Relaxed structures from a DFT study of interstitial N at the 1/2⟨110⟩ edge dislocation in Rh (Fm-3m)

They can include metastable forms and reference structures, such as a clean host or a free molecule. Learned potentials proposed many of the starting structures, and made any amorphous part.

The defect in the dipole's cell (NRh744), relaxed in PBEsol with the first 502 atoms held:
745
Lattice="41.6992 0 0 0.0692 26.1953 2.3156 0 0 9.2623" pbc="T T T"
Rh 36.153 1.019 0.745
Rh 14 1.176 0.719
Rh 38.925 1.153 0.724
Rh 0.006 1.285 0.7
Rh 11.214 1.309 0.691
Rh 2.791 1.379 0.671
Rh 5.601 1.407 0.656
Rh 8.422 1.389 0.664
Rh 22.491 7.32 0.716
Rh 25.157 7.276 0.715
Rh 27.825 7.275 0.715
Rh 30.493 7.317 0.715
Rh 19.832 7.403 0.717
Rh 33.156 7.396 0.716
Rh 17.188 7.516 0.725
Rh 35.806 7.503 0.72
Rh 38.43 7.634 0.739
Rh 33.389 0.894 0.767
Rh 14.578 7.658 0.751
Rh 12.017 7.824 0.811
Rh 41.007 7.792 0.788
Rh 1.848 7.905 0.868
Rh 4.384 7.889 0.949
Rh 9.481 7.899 0.9
Rh 6.939 7.875 0.963
Rh 7.033 3.547 1.344
Rh 12.718 3.399 1.441
Rh 1.308 3.503 1.411
Rh 9.903 3.521 1.391
Rh 4.162 3.551 1.354
Rh 31.953 3.004 1.519
Rh 34.696 3.109 1.502
Rh 37.447 3.234 1.481
Rh 15.493 3.253 1.474
Rh 40.213 3.371 1.452
Rh 21.224 9.548 1.485
Rh 26.498 9.463 1.474
Rh 29.138 9.481 1.477
Rh 31.776 9.541 1.483
Rh 18.597 9.649 1.496
Rh 34.407 9.638 1.492
Rh 15.987 9.783 1.515
Rh 37.022 9.764 1.509
Rh 13.395 9.936 1.548
Rh 39.62 9.91 1.537
Rh 34.248 16.243 1.51
Rh 36.844 16.389 1.54
Rh 0.509 10.043 1.577
Rh 3.093 10.103 1.615
Rh 5.663 10.103 1.632
Rh 8.229 10.099 1.623
Rh 10.809 10.058 1.59
Rh 39.457 16.518 1.558
Rh 0.388 16.619 1.567
Rh 10.941 16.633 1.568
Rh 3.026 16.684 1.574
Rh 5.665 16.708 1.577
Rh 8.304 16.691 1.575
Rh 5.607 5.671 1.94
Rh 2.731 5.662 2.002
Rh 8.459 5.662 1.965
Rh 11.401 5.601 2.108
Rh 16.992 5.339 2.244
Rh 35.967 5.327 2.25
Rh 14.24 5.472 2.208
Rh 38.702 5.452 2.223
Rh 41.498 5.583 2.156
Rh 30.432 11.698 2.241
Rh 7.062 25.436 2.25
Rh 22.426 5.138 2.272
Rh 25.132 5.09 2.277
Rh 27.836 5.09 2.277
Rh 30.541 5.136 2.273
Rh 19.714 5.225 2.262
Rh 33.25 5.219 2.264
Rh 33.052 11.78 2.257
Rh 35.662 11.901 2.276
Rh 38.263 12.043 2.299
Rh 14.754 12.065 2.305
Rh 12.157 12.201 2.336
Rh 40.862 12.181 2.328
Rh 35.438 18.519 2.309
Rh 38.056 18.652 2.33
Rh 1.667 18.846 2.336
Rh 12.33 18.779 2.334
Rh 40.704 18.763 2.335
Rh 4.334 18.893 2.336
Rh 7.002 18.897 2.336
Rh 9.669 18.858 2.336
Rh 34.92 25 2.33
Rh 37.693 25.135 2.309
Rh 12.598 25.284 2.283
Rh 40.458 25.262 2.287
Rh 1.52 25.368 2.266
Rh 4.286 25.429 2.251
Rh 9.834 25.385 2.261
Rh 1.765 12.274 2.36
Rh 4.365 12.309 2.383
Rh 6.959 12.308 2.386
Rh 9.555 12.281 2.368
Rh 15.391 1.105 3.046
Rh 37.538 1.086 3.05
Rh 12.607 1.247 3.021
Rh 40.314 1.221 3.028
Rh 1.398 1.339 3
Rh 4.191 1.401 2.976
Rh 7.014 1.404 2.972
Rh 9.82 1.358 2.991
Rh 23.824 7.293 3.031
Rh 26.491 7.27 3.03
Rh 29.16 7.291 3.031
Rh 21.16 7.357 3.032
Rh 31.826 7.352 3.031
Rh 34.484 7.447 3.033
Rh 18.507 7.456 3.035
Rh 15.878 7.583 3.05
Rh 37.122 7.566 3.042
Rh 34.305 14.039 3.05
Rh 32.009 0.839 3.093
Rh 34.77 0.955 3.071
Rh 13.291 7.742 3.093
Rh 39.725 7.71 3.074
Rh 0.58 7.864 3.14
Rh 36.904 14.182 3.078
Rh 13.514 14.338 3.102
Rh 39.507 14.319 3.099
Rh 0.423 14.427 3.116
Rh 10.9 14.44 3.12
Rh 3.044 14.491 3.131
Rh 5.663 14.512 3.139
Rh 8.281 14.496 3.134
Rh 36.52 20.767 3.131
Rh 39.245 20.887 3.111
Rh 0.26 20.987 3.099
Rh 11.084 21.003 3.098
Rh 2.967 21.057 3.092
Rh 5.671 21.086 3.089
Rh 8.376 21.067 3.091
Rh 3.115 7.908 3.229
Rh 10.748 7.88 3.169
Rh 5.66 7.875 3.282
Rh 8.213 7.888 3.255
Rh 2.727 3.541 3.696
Rh 5.598 3.55 3.658
Rh 8.47 3.543 3.677
Rh 11.318 3.47 3.736
Rh 30.584 2.962 3.841
Rh 33.324 3.054 3.827
Rh 16.875 3.184 3.803
Rh 36.07 3.17 3.808
Rh 14.108 3.325 3.774
Rh 38.828 3.302 3.783
Rh 41.604 3.441 3.75
Rh 25.179 9.468 3.791
Rh 27.818 9.467 3.79
Rh 30.457 9.506 3.795
Rh 19.909 9.594 3.805
Rh 33.093 9.586 3.803
Rh 17.29 9.713 3.82
Rh 35.717 9.698 3.815
Rh 38.323 9.835 3.837
Rh 14.689 9.859 3.846
Rh 35.545 16.317 3.842
Rh 1.567 23.199 3.843
Rh 9.782 23.215 3.841
Rh 4.304 23.256 3.836
Rh 7.043 23.263 3.835
Rh 12.102 10.006 3.884
Rh 40.914 9.983 3.872
Rh 1.802 10.084 3.913
Rh 4.38 10.106 3.942
Rh 6.945 10.101 3.946
Rh 9.517 10.087 3.924
Rh 38.149 16.457 3.866
Rh 12.256 16.589 3.879
Rh 40.77 16.573 3.879
Rh 1.706 16.656 3.886
Rh 4.346 16.701 3.892
Rh 6.985 16.704 3.892
Rh 9.623 16.667 3.887
Rh 35.018 22.852 3.903
Rh 37.778 22.985 3.877
Rh 12.524 23.124 3.856
Rh 40.526 23.104 3.858
Rh 9.921 5.642 4.338
Rh 4.181 5.672 4.271
Rh 7.027 5.668 4.258
Rh 1.252 5.631 4.398
Rh 15.623 5.404 4.545
Rh 12.839 5.542 4.488
Rh 40.089 5.519 4.515
Rh 23.779 5.109 4.591
Rh 26.484 5.084 4.593
Rh 29.188 5.107 4.591
Rh 21.071 5.178 4.583
Rh 31.895 5.173 4.585
Rh 18.355 5.279 4.57
Rh 34.607 5.27 4.573
Rh 37.33 5.388 4.554
Rh 31.743 11.733 4.564
Rh 34.359 11.836 4.581
Rh 16.052 11.989 4.606
Rh 36.964 11.971 4.602
Rh 13.456 12.138 4.636
Rh 39.562 12.115 4.629
Rh 34.145 18.441 4.602
Rh 36.742 18.589 4.638
Rh 39.378 18.711 4.65
Rh 36.308 25.068 4.635
Rh 13.981 25.221 4.61
Rh 39.076 25.2 4.614
Rh 0.14 25.319 4.592
Rh 11.216 25.34 4.587
Rh 2.901 25.405 4.573
Rh 5.673 25.44 4.565
Rh 8.449 25.417 4.569
Rh 0.464 12.235 4.659
Rh 10.856 12.248 4.668
Rh 3.066 12.298 4.689
Rh 5.662 12.311 4.703
Rh 8.256 12.3 4.695
Rh 0.334 18.808 4.651
Rh 11.001 18.823 4.651
Rh 3 18.874 4.652
Rh 5.669 18.9 4.652
Rh 8.336 18.883 4.652
Rh 33.53 24.933 4.658
Rh 0.006 1.285 5.331
Rh 11.214 1.309 5.322
Rh 2.791 1.379 5.302
Rh 5.601 1.407 5.287
Rh 8.422 1.389 5.295
Rh 22.491 7.32 5.347
Rh 25.157 7.276 5.346
Rh 27.825 7.275 5.346
Rh 30.493 7.317 5.347
Rh 19.832 7.403 5.348
Rh 33.156 7.396 5.347
Rh 33.389 0.894 5.398
Rh 36.153 1.019 5.376
Rh 14 1.176 5.35
Rh 38.925 1.153 5.355
Rh 17.188 7.516 5.356
Rh 35.806 7.503 5.351
Rh 38.43 7.634 5.37
Rh 14.578 7.658 5.382
Rh 12.017 7.824 5.443
Rh 41.007 7.792 5.419
Rh 33.005 13.975 5.351
Rh 35.604 14.11 5.38
Rh 38.204 14.253 5.405
Rh 12.208 14.394 5.427
Rh 40.813 14.378 5.423
Rh 1.733 14.465 5.44
Rh 9.59 14.474 5.443
Rh 37.885 20.829 5.435
Rh 40.603 20.94 5.42
Rh 1.614 21.026 5.41
Rh 9.729 21.04 5.409
Rh 12.44 20.958 5.419
Rh 4.32 21.077 5.406
Rh 7.023 21.083 5.405
Rh 1.848 7.905 5.5
Rh 9.481 7.899 5.531
Rh 4.354 14.506 5.452
Rh 6.972 14.509 5.454
Rh 35.145 20.702 5.464
Rh 4.384 7.889 5.58
Rh 6.939 7.875 5.594
Rh 1.308 3.503 6.042
Rh 7.033 3.547 5.975
Rh 9.903 3.521 6.022
Rh 4.162 3.551 5.985
Rh 34.696 3.109 6.133
Rh 37.447 3.234 6.112
Rh 15.493 3.252 6.105
Rh 12.718 3.399 6.072
Rh 40.213 3.371 6.083
Rh 21.224 9.548 6.116
Rh 26.498 9.463 6.105
Rh 29.138 9.481 6.108
Rh 31.776 9.541 6.114
Rh 18.597 9.649 6.127
Rh 34.407 9.638 6.123
Rh 15.987 9.783 6.147
Rh 37.022 9.764 6.14
Rh 34.248 16.243 6.141
Rh 5.673 23.266 6.15
Rh 31.953 3.004 6.15
Rh 13.395 9.936 6.179
Rh 39.62 9.91 6.169
Rh 0.509 10.043 6.208
Rh 3.093 10.103 6.246
Rh 10.809 10.058 6.221
Rh 36.844 16.389 6.171
Rh 39.457 16.518 6.189
Rh 0.388 16.619 6.198
Rh 10.941 16.633 6.199
Rh 3.026 16.684 6.205
Rh 5.665 16.708 6.208
Rh 8.304 16.691 6.206
Rh 36.4 22.92 6.205
Rh 39.153 23.047 6.183
Rh 0.198 23.155 6.166
Rh 2.935 23.233 6.154
Rh 8.413 23.245 6.153
Rh 11.152 23.174 6.163
Rh 5.663 10.103 6.263
Rh 8.229 10.099 6.254
Rh 2.731 5.662 6.633
Rh 5.607 5.671 6.571
Rh 8.459 5.662 6.597
Rh 11.401 5.601 6.739
Rh 14.24 5.472 6.839
Rh 41.498 5.583 6.787
Rh 22.426 5.138 6.903
Rh 25.132 5.09 6.908
Rh 27.836 5.09 6.908
Rh 30.541 5.136 6.904
Rh 19.714 5.225 6.893
Rh 33.25 5.219 6.895
Rh 16.992 5.339 6.875
Rh 35.967 5.327 6.881
Rh 38.702 5.452 6.854
Rh 30.432 11.698 6.872
Rh 33.052 11.78 6.888
Rh 35.662 11.901 6.907
Rh 38.263 12.043 6.93
Rh 14.754 12.065 6.936
Rh 35.438 18.519 6.94
Rh 37.693 25.135 6.94
Rh 12.598 25.284 6.914
Rh 40.458 25.262 6.919
Rh 1.52 25.368 6.897
Rh 4.286 25.429 6.883
Rh 7.062 25.436 6.881
Rh 9.834 25.385 6.892
Rh 12.157 12.201 6.967
Rh 40.862 12.181 6.959
Rh 1.765 12.274 6.991
Rh 4.365 12.309 7.014
Rh 6.959 12.308 7.017
Rh 9.555 12.281 6.999
Rh 38.056 18.652 6.961
Rh 1.667 18.846 6.967
Rh 12.33 18.779 6.965
Rh 40.704 18.763 6.967
Rh 4.334 18.893 6.967
Rh 7.002 18.897 6.967
Rh 9.669 18.858 6.967
Rh 34.92 25 6.961
Rh 1.398 1.339 7.631
Rh 4.191 1.401 7.607
Rh 7.014 1.404 7.603
Rh 9.82 1.358 7.622
Rh 32.009 0.839 7.724
Rh 34.77 0.955 7.702
Rh 15.391 1.105 7.677
Rh 37.538 1.086 7.681
Rh 12.607 1.247 7.652
Rh 40.314 1.221 7.659
Rh 23.824 7.293 7.662
Rh 26.491 7.27 7.661
Rh 29.16 7.291 7.662
Rh 21.16 7.357 7.663
Rh 31.826 7.352 7.662
Rh 34.484 7.447 7.663
Rh 18.507 7.456 7.666
Rh 15.878 7.583 7.681
Rh 37.122 7.566 7.673
Rh 13.291 7.742 7.723
Rh 39.725 7.71 7.705
Rh 34.305 14.039 7.682
Rh 36.904 14.182 7.709
Rh 13.514 14.338 7.733
Rh 39.507 14.319 7.73
Rh 0.423 14.427 7.747
Rh 39.245 20.887 7.742
Rh 0.26 20.987 7.73
Rh 11.084 21.003 7.729
Rh 2.967 21.057 7.723
Rh 5.671 21.086 7.721
Rh 8.376 21.067 7.722
Rh 0.58 7.864 7.771
Rh 10.748 7.88 7.8
Rh 10.9 14.44 7.751
Rh 3.044 14.491 7.762
Rh 5.663 14.512 7.77
Rh 8.281 14.496 7.765
Rh 36.52 20.767 7.763
Rh 3.115 7.909 7.86
Rh 5.66 7.875 7.913
Rh 8.213 7.888 7.885
Rh 2.727 3.541 8.327
Rh 5.598 3.55 8.288
Rh 8.47 3.543 8.308
Rh 16.874 3.183 8.434
Rh 36.07 3.17 8.439
Rh 14.108 3.325 8.405
Rh 38.828 3.302 8.414
Rh 41.604 3.441 8.381
Rh 11.318 3.469 8.366
Rh 25.179 9.468 8.421
Rh 27.818 9.467 8.421
Rh 30.457 9.506 8.426
Rh 19.909 9.594 8.436
Rh 33.093 9.586 8.434
Rh 35.717 9.698 8.446
Rh 30.584 2.962 8.472
Rh 33.324 3.054 8.457
Rh 17.29 9.713 8.451
Rh 38.323 9.835 8.468
Rh 14.689 9.859 8.477
Rh 12.102 10.006 8.515
Rh 40.914 9.983 8.503
Rh 1.802 10.084 8.544
Rh 35.545 16.317 8.473
Rh 38.149 16.457 8.497
Rh 12.256 16.589 8.51
Rh 40.77 16.573 8.51
Rh 1.706 16.656 8.517
Rh 4.346 16.701 8.523
Rh 6.985 16.704 8.523
Rh 9.623 16.667 8.518
Rh 35.018 22.852 8.534
Rh 37.778 22.985 8.508
Rh 12.524 23.124 8.487
Rh 40.526 23.104 8.489
Rh 1.567 23.199 8.474
Rh 9.782 23.215 8.472
Rh 4.304 23.256 8.467
Rh 7.043 23.263 8.466
Rh 4.38 10.106 8.573
Rh 6.945 10.101 8.577
Rh 9.517 10.087 8.555
Rh 4.181 5.672 8.902
Rh 7.027 5.668 8.889
Rh 1.251 5.631 9.029
Rh 9.921 5.642 8.969
Rh 12.839 5.542 9.119
Rh 40.089 5.519 9.145
Rh 23.779 5.109 9.221
Rh 26.484 5.084 9.224
Rh 29.188 5.107 9.222
Rh 21.071 5.178 9.214
Rh 31.895 5.173 9.216
Rh 18.355 5.279 9.201
Rh 34.607 5.27 9.204
Rh 15.623 5.404 9.176
Rh 37.33 5.388 9.185
Rh 31.743 11.733 9.195
Rh 34.359 11.836 9.212
Rh 16.052 11.989 9.237
Rh 36.964 11.971 9.233
Rh 34.145 18.441 9.233
Rh 13.981 25.221 9.241
Rh 39.076 25.2 9.245
Rh 0.14 25.319 9.223
Rh 11.216 25.34 9.218
Rh 2.901 25.405 9.204
Rh 5.673 25.44 9.196
Rh 8.449 25.417 9.2
Rh 13.456 12.138 9.266
Rh 39.562 12.115 9.259
Rh 0.464 12.235 9.29
Rh 10.856 12.248 9.299
Rh 3.066 12.298 9.32
Rh 5.662 12.311 9.334
Rh 8.256 12.3 9.326
Rh 36.742 18.589 9.269
Rh 39.378 18.711 9.28
Rh 0.334 18.808 9.282
Rh 11.001 18.823 9.282
Rh 3 18.874 9.282
Rh 5.669 18.9 9.283
Rh 8.336 18.883 9.282
Rh 33.53 24.933 9.288
Rh 36.308 25.068 9.266
Rh 33.005 13.975 9.982
Rh 35.604 14.11 10.011
Rh 38.204 14.253 10.035
Rh 1.614 21.026 10.041
Rh 9.729 21.04 10.04
Rh 12.44 20.958 10.05
Rh 4.32 21.078 10.036
Rh 7.023 21.083 10.036
Rh 12.208 14.394 10.057
Rh 40.813 14.378 10.054
Rh 1.733 14.465 10.071
Rh 4.354 14.506 10.083
Rh 6.972 14.509 10.085
Rh 9.59 14.474 10.074
Rh 35.145 20.702 10.095
Rh 37.885 20.829 10.066
Rh 40.603 20.94 10.051
Rh 36.4 22.92 10.836
Rh 39.153 23.047 10.813
Rh 0.198 23.155 10.796
Rh 2.935 23.233 10.785
Rh 8.413 23.245 10.784
Rh 11.152 23.174 10.794
Rh 5.673 23.266 10.781
Rh 16.777 1.039 0.739
Rh 25.084 0.725 0.789
Rh 27.865 0.74 0.794
Rh 22.315 0.787 0.775
Rh 30.633 0.799 0.786
Rh 19.549 0.904 0.755
Rh 23.947 16.044 1.439
Rh 26.514 16.048 1.43
Rh 29.081 16.057 1.441
Rh 23.74 2.926 1.523
Rh 26.475 2.899 1.527
Rh 29.216 2.933 1.528
Rh 21.002 3.006 1.512
Rh 18.253 3.121 1.496
Rh 23.86 9.481 1.478
Rh 21.359 16.112 1.477
Rh 31.663 16.114 1.474
Rh 18.775 16.261 1.514
Rh 16.182 16.408 1.542
Rh 13.569 16.535 1.558
Rh 25.25 18.275 2.094
Rh 27.793 18.261 2.119
Rh 22.574 11.697 2.247
Rh 25.194 11.655 2.235
Rh 27.813 11.658 2.233
Rh 22.714 18.218 2.166
Rh 30.329 18.256 2.186
Rh 19.957 11.789 2.262
Rh 17.351 11.916 2.28
Rh 20.174 18.385 2.265
Rh 32.865 18.363 2.26
Rh 17.593 18.54 2.311
Rh 14.973 18.668 2.327
Rh 20.924 24.876 2.336
Rh 18.133 25.022 2.32
Rh 15.361 25.158 2.303
Rh 23.719 24.763 2.365
Rh 26.554 24.76 2.383
Rh 29.372 24.795 2.378
Rh 32.149 24.878 2.354
Rh 26.509 13.845 2.986
Rh 21.312 13.925 3.027
Rh 23.915 13.862 2.997
Rh 29.104 13.863 2.996
Rh 31.706 13.923 3.021
Rh 23.699 0.746 3.1
Rh 26.471 0.721 3.107
Rh 20.933 0.843 3.081
Rh 29.252 0.767 3.108
Rh 18.164 0.972 3.063
Rh 18.712 14.054 3.055
Rh 16.117 14.201 3.08
Rh 21.895 20.493 3.147
Rh 19.196 20.651 3.145
Rh 16.477 20.787 3.119
Rh 13.783 20.906 3.106
Rh 33.765 20.637 3.172
Rh 30.935 20.531 3.282
Rh 28.051 20.493 3.4
Rh 25.272 20.556 3.384
Rh 25.227 16.056 3.744
Rh 27.794 16.051 3.747
Rh 25.108 2.905 3.841
Rh 27.845 2.911 3.844
Rh 22.372 2.96 3.834
Rh 19.628 3.063 3.821
Rh 22.541 9.507 3.798
Rh 22.651 16.061 3.776
Rh 30.371 16.074 3.772
Rh 20.065 16.175 3.81
Rh 32.955 16.173 3.808
Rh 17.478 16.334 3.845
Rh 14.877 16.474 3.866
Rh 20.778 22.736 3.926
Rh 32.254 22.722 3.937
Rh 18.01 22.876 3.891
Rh 15.261 23.009 3.872
N 23.54 20.102 4.019
Rh 23.641 22.643 3.968
Rh 26.634 22.64 4.02
Rh 29.456 22.634 3.983
Rh 26.533 18.272 4.427
Rh 26.504 11.653 4.547
Rh 29.064 18.25 4.461
Rh 23.965 18.25 4.475
Rh 31.595 18.293 4.541
Rh 21.265 11.736 4.569
Rh 23.884 11.674 4.555
Rh 29.123 11.671 4.552
Rh 18.652 11.848 4.585
Rh 21.419 18.267 4.558
Rh 18.882 18.461 4.605
Rh 16.284 18.604 4.637
Rh 13.653 18.727 4.647
Rh 19.523 24.954 4.646
Rh 16.746 25.092 4.628
Rh 25.13 24.741 4.691
Rh 22.319 24.81 4.668
Rh 27.979 24.781 4.703
Rh 30.76 24.83 4.684
Rh 22.613 13.886 5.329
Rh 25.211 13.854 5.305
Rh 27.805 13.851 5.304
Rh 30.404 13.885 5.323
Rh 25.084 0.728 5.42
Rh 27.866 0.742 5.426
Rh 22.317 0.787 5.407
Rh 30.633 0.799 5.418
Rh 19.548 0.906 5.388
Rh 16.777 1.039 5.371
Rh 20.01 13.98 5.358
Rh 17.414 14.127 5.385
Rh 14.817 14.272 5.407
Rh 17.854 20.721 5.444
Rh 15.143 20.849 5.428
Rh 20.625 20.573 5.504
Rh 32.352 20.576 5.535
Rh 29.455 20.503 5.673
Rh 26.624 20.488 5.753
Rh 23.706 20.559 5.849
Rh 21.002 3.007 6.143
Rh 18.252 3.122 6.128
Rh 23.86 9.481 6.11
Rh 21.36 16.109 6.112
Rh 23.941 16.054 6.079
Rh 26.509 16.051 6.06
Rh 29.08 16.055 6.072
Rh 31.662 16.113 6.105
Rh 18.775 16.257 6.145
Rh 23.74 2.927 6.153
Rh 26.476 2.901 6.158
Rh 29.216 2.934 6.159
Rh 16.181 16.407 6.173
Rh 13.569 16.535 6.189
Rh 19.398 22.801 6.219
Rh 33.641 22.785 6.233
Rh 16.639 22.944 6.197
Rh 13.89 23.069 6.179
Rh 25.198 22.626 6.34
Rh 28.024 22.627 6.325
Rh 22.173 22.66 6.262
Rh 30.853 22.665 6.276
Rh 22.693 18.237 6.843
Rh 25.25 18.27 6.757
Rh 27.796 18.261 6.751
Rh 30.328 18.254 6.816
Rh 22.574 11.696 6.877
Rh 25.195 11.657 6.864
Rh 27.813 11.657 6.864
Rh 19.957 11.787 6.893
Rh 17.351 11.917 6.911
Rh 20.166 18.372 6.893
Rh 32.865 18.362 6.891
Rh 17.592 18.536 6.942
Rh 15.362 25.158 6.935
Rh 14.973 18.669 6.959
Rh 23.726 24.759 6.993
Rh 26.563 24.769 7.022
Rh 29.372 24.797 7.012
Rh 20.919 24.884 6.972
Rh 32.148 24.877 6.986
Rh 18.134 25.023 6.952
Rh 26.508 13.849 7.617
Rh 23.912 13.853 7.635
Rh 29.104 13.862 7.627
Rh 23.699 0.748 7.731
Rh 26.473 0.724 7.74
Rh 20.934 0.841 7.712
Rh 29.252 0.765 7.739
Rh 18.164 0.971 7.695
Rh 21.31 13.923 7.659
Rh 31.706 13.923 7.653
Rh 18.712 14.053 7.688
Rh 16.117 14.201 7.712
Rh 13.789 20.905 7.738
Rh 33.764 20.635 7.803
Rh 19.234 20.65 7.767
Rh 16.5 20.786 7.751
Rh 22.104 20.522 7.939
Rh 30.904 20.53 7.921
Rh 28.014 20.494 8.037
Rh 25.206 20.484 8.1
Rh 22.54 9.506 8.429
Rh 22.656 16.071 8.407
Rh 25.231 16.053 8.381
Rh 27.795 16.05 8.378
Rh 30.37 16.075 8.402
Rh 20.069 16.181 8.443
Rh 32.955 16.173 8.439
Rh 25.107 2.905 8.472
Rh 27.845 2.909 8.474
Rh 22.372 2.96 8.465
Rh 19.63 3.06 8.451
Rh 17.481 16.335 8.477
Rh 14.878 16.474 8.498
Rh 20.786 22.727 8.548
Rh 18.018 22.875 8.522
Rh 15.264 23.007 8.502
Rh 23.658 22.589 8.594
Rh 29.441 22.634 8.617
Rh 32.251 22.718 8.565
Rh 26.598 22.625 8.652
Rh 29.064 18.25 9.094
Rh 23.974 18.265 9.09
Rh 26.522 18.28 9.053
Rh 21.265 11.736 9.202
Rh 23.885 11.67 9.186
Rh 26.505 11.651 9.178
Rh 29.124 11.671 9.183
Rh 18.652 11.848 9.217
Rh 21.438 18.295 9.18
Rh 31.594 18.294 9.172
Rh 18.889 18.464 9.236
Rh 16.288 18.605 9.268
Rh 13.655 18.727 9.278
Rh 22.328 24.812 9.292
Rh 25.127 24.751 9.319
Rh 27.972 24.776 9.335
Rh 30.76 24.828 9.314
Rh 19.526 24.95 9.277
Rh 16.747 25.091 9.259
Rh 25.213 13.846 9.935
Rh 27.805 13.852 9.935
Rh 22.612 13.886 9.957
Rh 30.404 13.886 9.954
Rh 20.01 13.985 9.988
Rh 17.415 14.126 10.015
Rh 14.817 14.272 10.038
Rh 20.579 20.577 10.093
Rh 17.853 20.723 10.075
Rh 15.142 20.848 10.058
Rh 32.357 20.575 10.16
Rh 23.679 20.505 10.334
Rh 29.454 20.505 10.308
Rh 26.632 20.495 10.371
Rh 16.636 22.943 10.827
Rh 13.89 23.069 10.809
Rh 25.136 22.622 10.931
Rh 22.203 22.653 10.86
Rh 30.857 22.665 10.904
Rh 19.401 22.805 10.853
Rh 33.64 22.785 10.864
Rh 28.025 22.629 10.954
